Computed properties of IrF2I2 (Cmmm)

This crystal was modelled from RuF2Br2 (Cmmm; itself a constructed crystal) by replacing Br by I, then replacing Ru by Ir.

r2SCAN+rVV10: meta-GGA DFT (our DFT code), gave the structure
rVV10: plane-wave DFT (our DFT code), relaxed for itself

Computing times, on virtual CPUs of a shared AMD EPYC server
Method | k-points | One run
r2SCAN+rVV10 (our DFT code) | 6×6×6 | 68 s on 1 CPU
r2SCAN+rVV10 (VASP) | 6×6×6 | not given
rVV10 (our DFT code) | 6×6×6 | 56 s on 1 CPU
r2SCAN (our DFT code) | 6×6×6 | 48 s on 1 CPU
HSE06 (our DFT code) | 3×3×3 | 77 s on 1 CPU
One run is the wall time to compute the 10-atom cell from scratch, at fixed geometry with those k-points, plus any analysis of its bands, orbitals and charges, which differs between methods.

The formation energy's elemental references include the I2 molecule. The density of states is a broadened average over interpolated bands, and can be 20% or more from the value at the Fermi level itself.

The crystal is orthorhombic (Cmmm). Its 10-atom cell in POSCAR format:
IrF2I2
1.0
-3.4994 3.694 -3.873
-3.4994 -3.694 3.873
-3.4994 3.694 3.873
F I Ir
4 4 2
Direct
0.7162 0.7162 0
0.2838 0.2838 0
0.2162 0.7162 0.5
0.7838 0.2838 0.5
0.25 0.7594 0.9906
0.25 0.2406 0.5094
0.75 0.7594 0.4906
0.75 0.2406 0.0094
0 0 0
0.5 0 0.5

Formation energy (eV/atom): r2SCAN+rVV10 gives −1.123, rVV10 gives −1.142
Volume per atom (Å³): r2SCAN+rVV10 gives 20.03, rVV10 gives 20.87
Bulk modulus (GPa): rVV10 gives 43
Density of states within 0.4 eV of E_F (states/eV per atom): r2SCAN+rVV10 gives 0.28, rVV10 gives 0.32
Shear modulus (GPa): rVV10 gives 24

It has no band gap in r2SCAN+rVV10, and the states at the Fermi level are mainly I p and Ir d.

At 0 K, rVV10 finds no imaginary vibration at the zone centre.